Relaxed structures: Imma Zn2SnO4(001) [spinel (100)] on P-4m2 AlInP2(100) [zincblende (110)]

2 cells of Zn2SnO4(001) on 3 of AlInP2(100), with [100] along [001]; the film is strained by −3.8% and −5.0% in the plane and +5.2% along its normal. The learned potential PET-MAD placed the film on the substrate, for up to three pairs of terminations. DFT then relaxed up to 6 Å on each side of the interface, with the rest of the substrate held and the rest of the film rigid, and the same atoms of each slab alone.

The interface (Al15In15O96P30Sn24Zn48), relaxed in r2SCAN+rVV10:
228
Lattice="0 5.688 0 -11.9988 0 0 0 0 60.48" pbc="T T F"
P -8.002 1.447 7.295
P -4.002 1.447 7.295
P -0.003 1.447 7.295
Al -10.001 2.474 7.969
Al -6.002 2.474 7.969
Al -2.002 2.474 7.969
In -11.997 0.021 9.419
In -7.998 0.021 9.419
In -3.998 0.021 9.419
P -9.999 4.163 9.587
P -5.999 4.163 9.587
P -2 4.163 9.587
P -7.998 1.526 11.506
P -3.999 1.526 11.506
P 0.001 1.526 11.506
Al -9.998 2.829 11.564
Al -5.998 2.829 11.564
Al -1.999 2.829 11.564
In -7.999 0 13.536
In -4 0 13.536
In 0 0 13.536
P -9.999 4.138 13.536
P -5.999 4.138 13.536
P -2 4.138 13.536
P -7.999 1.55 15.535
P -4 1.55 15.535
P 0 1.55 15.535
Al -9.999 2.844 15.535
Al -5.999 2.844 15.535
Al -2 2.844 15.535
In -7.999 0 17.535
In -4 0 17.535
In 0 0 17.535
P -9.999 4.138 17.535
P -5.999 4.138 17.535
P -2 4.138 17.535
P -7.999 1.55 19.535
P -4 1.55 19.535
P 0 1.55 19.535
Al -9.999 2.844 19.535
Al -5.999 2.844 19.535
Al -2 2.844 19.535
P -2.012 4.139 21.533
P -10.036 4.172 21.481
P -5.981 4.18 21.476
In -8.005 5.675 21.532
In -0.041 0.041 21.594
In -3.985 0.05 21.609
Al -10.005 2.824 23.41
P -7.99 1.584 23.5
Al -6.011 2.907 23.45
Al -2.038 2.893 23.56
P -4.037 1.596 23.661
P -0.021 1.552 23.673
P -9.906 4.048 25.368
P -6.075 4.154 25.417
In -8.073 0.044 25.483
P -2.085 4.263 25.47
In -11.868 5.562 25.631
In -4.14 0.069 25.734
Zn -5.973 2.741 27.294
Zn -9.094 2.995 27.265
Zn -2.927 3.069 27.287
O -8.207 1.043 27.444
O -11.289 0.755 27.583
O -5.07 0.916 27.576
O -2.142 1.238 27.75
Zn -0.269 2.445 27.868
O -4.529 3.663 28.245
O -7.54 3.785 28.207
Zn -6.633 5.628 28.236
O -10.704 3.518 28.289
O -1.543 3.85 28.443
Zn -0.818 5.635 28.487
Zn -9.624 0.661 28.815
Zn -3.595 0.805 29.004
Sn -7.776 3.564 30.233
Sn -4.799 3.642 30.247
O -6.304 5.081 30.198
O -9.283 2.162 30.273
O -6.261 2.216 30.25
O -0.305 2.205 30.324
Sn -10.789 3.596 30.287
O -9.287 5.013 30.259
O -3.31 2.23 30.42
Sn -1.789 3.606 30.428
O -3.298 5.064 30.379
O -0.279 5.063 30.378
Zn -6.311 0.806 31.632
Zn -0.298 0.814 31.727
O -10.725 3.635 32.346
O -7.851 3.643 32.296
O -4.775 3.682 32.325
O -1.892 3.659 32.44
Zn -9.283 5.067 32.53
Zn -9.28 2.228 32.577
Zn -3.355 2.252 32.617
Zn -3.34 5.103 32.556
O -10.707 0.797 32.823
O -7.861 0.795 32.811
O -4.765 0.82 32.822
O -1.89 0.818 32.828
Zn -6.3 3.64 33.542
Zn -0.3 3.64 33.542
O -9.297 2.198 34.822
O -3.297 2.198 34.822
O -9.301 5.081 34.823
O -3.302 5.081 34.823
Sn -10.799 0.796 34.864
Sn -7.799 0.795 34.865
Sn -4.8 0.796 34.864
Sn -1.8 0.795 34.865
O -6.299 2.198 34.908
O -0.299 2.198 34.908
O -6.301 5.081 34.907
O -0.301 5.081 34.907
Zn -9.298 3.64 36.187
Zn -3.299 3.64 36.187
O -10.86 0.794 36.923
O -7.738 0.792 36.923
O -4.86 0.794 36.923
O -1.739 0.792 36.923
Zn -6.3 2.214 37.147
Zn -0.3 2.214 37.147
Zn -6.298 5.059 37.142
Zn -0.299 5.059 37.142
O -10.859 3.636 37.362
O -7.739 3.636 37.362
O -4.86 3.636 37.362
O -1.74 3.636 37.362
Zn -9.299 0.797 38.099
Zn -3.3 0.797 38.099
O -6.301 2.237 39.38
O -0.302 2.237 39.38
Sn -10.799 3.639 39.422
Sn -7.799 3.64 39.421
Sn -4.8 3.639 39.422
Sn -1.8 3.64 39.421
O -6.297 5.042 39.379
O -0.297 5.042 39.379
O -9.3 2.237 39.464
O -3.301 2.237 39.464
O -9.298 5.042 39.465
O -3.299 5.042 39.465
Zn -6.299 0.796 40.745
Zn -0.299 0.796 40.745
O -10.738 3.636 41.48
O -7.86 3.638 41.48
O -4.739 3.636 41.48
O -1.861 3.638 41.48
Zn -9.298 2.215 41.7
Zn -3.299 2.215 41.7
Zn -9.3 5.058 41.704
Zn -3.3 5.058 41.704
O -10.739 0.792 41.919
O -7.859 0.792 41.92
O -4.739 0.792 41.919
O -1.86 0.792 41.92
Zn -6.3 3.64 42.656
Zn -0.3 3.64 42.656
O -9.297 2.198 43.936
O -3.297 2.198 43.936
O -9.301 5.081 43.937
O -3.302 5.081 43.937
Sn -10.799 0.796 43.978
Sn -7.799 0.795 43.979
Sn -4.8 0.796 43.978
Sn -1.8 0.795 43.979
O -6.299 2.198 44.022
O -0.299 2.198 44.022
O -6.301 5.081 44.021
O -0.301 5.081 44.021
Zn -9.298 3.64 45.302
Zn -3.299 3.64 45.302
O -10.86 0.794 46.037
O -7.738 0.792 46.037
O -4.86 0.794 46.037
O -1.739 0.792 46.037
Zn -6.3 2.214 46.261
Zn -0.3 2.214 46.261
Zn -6.298 5.059 46.257
Zn -0.299 5.059 46.257
O -10.859 3.636 46.477
O -7.739 3.636 46.477
O -4.86 3.636 46.477
O -1.74 3.636 46.477
Zn -9.299 0.797 47.213
Zn -3.3 0.797 47.213
O -6.3 2.241 48.455
O -0.3 2.241 48.455
Sn -10.797 3.638 48.536
Sn -7.798 3.64 48.536
Sn -4.798 3.638 48.536
Sn -1.799 3.64 48.536
O -6.297 5.036 48.454
O -0.298 5.036 48.454
O -9.298 2.237 48.583
O -3.299 2.237 48.583
O -9.298 5.039 48.582
O -3.299 5.039 48.582
Zn -6.298 0.795 49.79
Zn -0.298 0.795 49.79
O -10.762 3.636 50.604
O -7.836 3.637 50.605
O -4.763 3.636 50.604
O -1.837 3.637 50.605
Zn -9.299 2.238 50.82
Zn -3.299 2.238 50.82
Zn -9.299 5.034 50.825
Zn -3.3 5.034 50.825
O -10.737 0.792 50.924
O -7.861 0.792 50.921
O -4.738 0.792 50.924
O -1.861 0.792 50.921
Zn -6.3 3.638 51.856
Zn -0.3 3.638 51.856
Sn -10.799 0.795 52.943
Sn -7.798 0.794 52.941
Sn -4.799 0.795 52.943
Sn -1.799 0.794 52.941
O -9.298 2.136 53.064
O -3.299 2.136 53.064
O -9.3 5.14 53.064
O -3.3 5.14 53.064
O -6.299 2.14 53.185
O -0.299 2.14 53.185
O -6.298 5.137 53.183
O -0.299 5.137 53.183
